Relaxed structures: Fm-3m PbTe(100) on Ibam Ba2ZnSb2(010)

5 cells of PbTe(100) on 2 of Ba2ZnSb2(010), with [031] along [101]; the film is strained by −1.0% and −4.2% in the plane and +0.2% along its normal. The learned potential PET-MAD placed the film on the substrate, for up to three pairs of terminations. DFT then relaxed up to 6 Å on each side of the interface, with the rest of the substrate held and the rest of the film rigid, and the same atoms of each slab alone.

The interface (32 Ba, 35 Pb, 32 Sb, 35 Te and 16 Zn atoms), relaxed in r2SCAN+rVV10:
150
Lattice="6.9684 7.2047 0 -6.9684 7.2047 0 0 0 61.44" pbc="T T F"
Ba 0.003 5.69 6.854
Ba -3.479 8.738 6.856
Ba 3.49 8.738 6.856
Ba 0.003 12.895 6.854
Sb 0.005 2.134 7.201
Sb -3.48 5.096 7.2
Sb 3.488 5.096 7.2
Sb 0.005 9.339 7.201
Zn -1.739 3.614 8.772
Zn 1.747 3.612 8.771
Zn -1.739 10.819 8.772
Zn 1.747 10.817 8.771
Sb 0.005 5.089 10.29
Sb -3.478 9.333 10.289
Sb 3.49 9.333 10.289
Sb 0.005 12.294 10.29
Ba 0.007 1.453 10.699
Ba -3.482 5.762 10.703
Ba 3.486 5.762 10.703
Ba 0.007 8.658 10.699
Ba 0 5.066 13.87
Ba -3.484 9.344 13.87
Ba 3.484 9.344 13.87
Ba 0 12.271 13.87
Sb 0 1.48 14.244
Sb -3.484 5.725 14.244
Sb 3.484 5.725 14.244
Sb 0 8.684 14.244
Zn -5.226 7.205 15.809
Zn -1.742 7.205 15.809
Zn 1.742 7.205 15.809
Zn 5.226 7.205 15.809
Sb 0 5.725 17.375
Sb -3.484 8.684 17.375
Sb 3.484 8.684 17.375
Sb 0 12.93 17.375
Ba 0 2.139 17.748
Ba -3.484 5.066 17.748
Ba 3.484 5.066 17.748
Ba 0 9.344 17.748
Ba 0 5.741 20.957
Ba -3.484 8.668 20.957
Ba 3.484 8.668 20.957
Ba 0 12.946 20.957
Sb 0 2.123 21.331
Sb -3.484 5.082 21.331
Sb 3.484 5.082 21.331
Sb 0 9.328 21.331
Zn -1.742 3.602 22.896
Zn 1.742 3.602 22.896
Zn -1.742 10.807 22.896
Zn 1.742 10.807 22.896
Sb 0 5.082 24.461
Sb -3.484 9.327 24.461
Sb 3.484 9.328 24.461
Sb 0 12.287 24.461
Ba 0 1.464 24.835
Ba -3.484 5.741 24.835
Ba 3.484 5.741 24.835
Ba 0 8.668 24.835
Ba -0.015 5.067 28.006
Ba -3.493 9.337 28.025
Ba 3.458 9.335 28.012
Ba -0.007 12.285 28.026
Sb -0.011 1.507 28.424
Sb 3.481 5.734 28.372
Sb -0.017 8.689 28.418
Sb -3.508 5.68 28.457
Zn 5.225 7.212 29.943
Zn -5.218 7.228 29.987
Zn -1.776 7.213 29.965
Zn 1.71 7.199 29.957
Sb 0.044 5.624 31.463
Sb -3.442 8.623 31.538
Sb 3.408 8.702 31.482
Sb -0.069 12.97 31.525
Ba 3.481 5.02 31.796
Ba 0.006 2.162 31.943
Ba -3.502 5.028 31.989
Ba -0.057 9.292 31.975
Pb 6.591 6.932 34.499
Pb 2.68 8.789 34.593
Pb 0.744 4.942 34.658
Te -1.842 3.34 34.876
Te 1.072 11.605 34.988
Te 3.752 5.997 35.126
Te -0.422 7.676 35.126
Te -4.903 9.085 35.131
Pb -2.082 10.294 35.161
Pb -3.284 6.399 35.267
Pb -1.828 3.184 38.146
Te 0.892 4.716 38.227
Te -3.262 6.138 38.246
Te 6.477 7.511 38.216
Te -1.902 10.433 38.198
Pb 0.927 11.841 38.209
Pb 3.678 6.153 38.341
Pb -0.403 7.581 38.303
Pb -4.789 9.048 38.259
Te 2.343 9.002 38.252
Te -1.88 3.238 41.522
Pb 0.907 4.679 41.522
Pb -3.274 6.119 41.522
Te 3.694 6.12 41.522
Te -0.487 7.56 41.522
Pb 6.482 7.56 41.522
Te -4.668 9.001 41.522
Pb 2.301 9.001 41.522
Pb -1.88 10.442 41.522
Te 0.907 11.883 41.522
Pb -1.88 3.238 44.784
Te 0.907 4.679 44.784
Te -3.274 6.119 44.784
Pb 3.694 6.12 44.784
Pb -0.487 7.56 44.784
Te 6.482 7.56 44.784
Pb -4.668 9.001 44.784
Te 2.301 9.001 44.784
Te -1.88 10.442 44.784
Pb 0.907 11.883 44.784
Te -1.88 3.238 48.046
Pb 0.907 4.679 48.046
Pb -3.274 6.119 48.046
Te 3.694 6.12 48.046
Te -0.487 7.56 48.046
Pb 6.482 7.56 48.046
Te -4.668 9.001 48.046
Pb 2.301 9.001 48.046
Pb -1.88 10.442 48.046
Te 0.907 11.883 48.046
Te 0.905 4.675 51.308
Te -3.276 6.115 51.308
Te 6.48 7.556 51.308
Te 2.299 8.997 51.308
Te -1.882 10.438 51.308
Pb -1.882 3.237 51.446
Pb 3.692 6.119 51.446
Pb -0.489 7.56 51.446
Pb -4.67 9.001 51.446
Pb 0.905 11.883 51.446
Pb 0.902 4.683 54.401
Pb -3.279 6.123 54.401
Pb 6.477 7.564 54.401
Pb 2.296 9.005 54.401
Pb -1.885 10.446 54.401
Te -1.883 3.232 54.605
Te 3.692 6.114 54.605
Te -0.489 7.555 54.605
Te -4.67 8.996 54.605
Te 0.904 11.878 54.605

The strained slab of Fm-3m PbTe(100) alone (35 Pb and 35 Te atoms), relaxed in r2SCAN+rVV10:
70
Lattice="6.9684 7.2047 0 -6.9684 7.2047 0 0 0 33.6" pbc="T T F"
Te -1.886 3.23 6.985
Te 3.69 6.111 6.984
Te -0.491 7.553 6.983
Te -4.674 8.993 6.983
Te 0.901 11.875 6.984
Pb 0.896 4.687 7.184
Pb -3.284 6.128 7.182
Pb 6.471 7.569 7.182
Pb 2.29 9.009 7.183
Pb -1.891 10.45 7.182
Pb -1.878 3.23 10.138
Pb 3.694 6.111 10.138
Pb -0.485 7.552 10.138
Pb -4.665 8.992 10.137
Pb 0.909 11.876 10.138
Te 0.908 4.664 10.271
Te -3.272 6.107 10.272
Te 6.482 7.547 10.27
Te 2.302 8.991 10.271
Te -1.878 10.431 10.271
Te -1.88 3.232 13.534
Pb 0.907 4.673 13.534
Pb -3.273 6.114 13.534
Te 3.695 6.114 13.534
Te -0.486 7.555 13.534
Pb 6.482 7.555 13.534
Te -4.667 8.996 13.534
Pb 2.301 8.996 13.534
Pb -1.88 10.437 13.534
Te 0.908 11.878 13.534
Pb -1.88 3.232 16.796
Te 0.907 4.673 16.796
Te -3.273 6.114 16.796
Pb 3.695 6.114 16.796
Pb -0.486 7.555 16.796
Te 6.482 7.555 16.796
Pb -4.667 8.996 16.796
Te 2.301 8.996 16.796
Te -1.88 10.437 16.796
Pb 0.908 11.878 16.796
Te -1.88 3.232 20.057
Pb 0.907 4.673 20.057
Pb -3.273 6.114 20.057
Te 3.695 6.114 20.057
Te -0.486 7.555 20.057
Pb 6.482 7.555 20.057
Te -4.667 8.996 20.057
Pb 2.301 8.996 20.057
Pb -1.88 10.437 20.057
Te 0.908 11.878 20.057
Te 0.906 4.669 23.32
Te -3.275 6.11 23.32
Te 6.48 7.551 23.32
Te 2.299 8.992 23.32
Te -1.882 10.433 23.32
Pb -1.882 3.232 23.457
Pb 3.693 6.114 23.457
Pb -0.488 7.555 23.457
Pb -4.669 8.996 23.457
Pb 0.905 11.878 23.457
Pb 0.903 4.677 26.412
Pb -3.278 6.118 26.412
Pb 6.477 7.559 26.412
Pb 2.296 9 26.412
Pb -1.885 10.441 26.412
Te -1.883 3.227 26.617
Te 3.692 6.109 26.617
Te -0.489 7.55 26.617
Te -4.67 8.991 26.617
Te 0.905 11.873 26.617
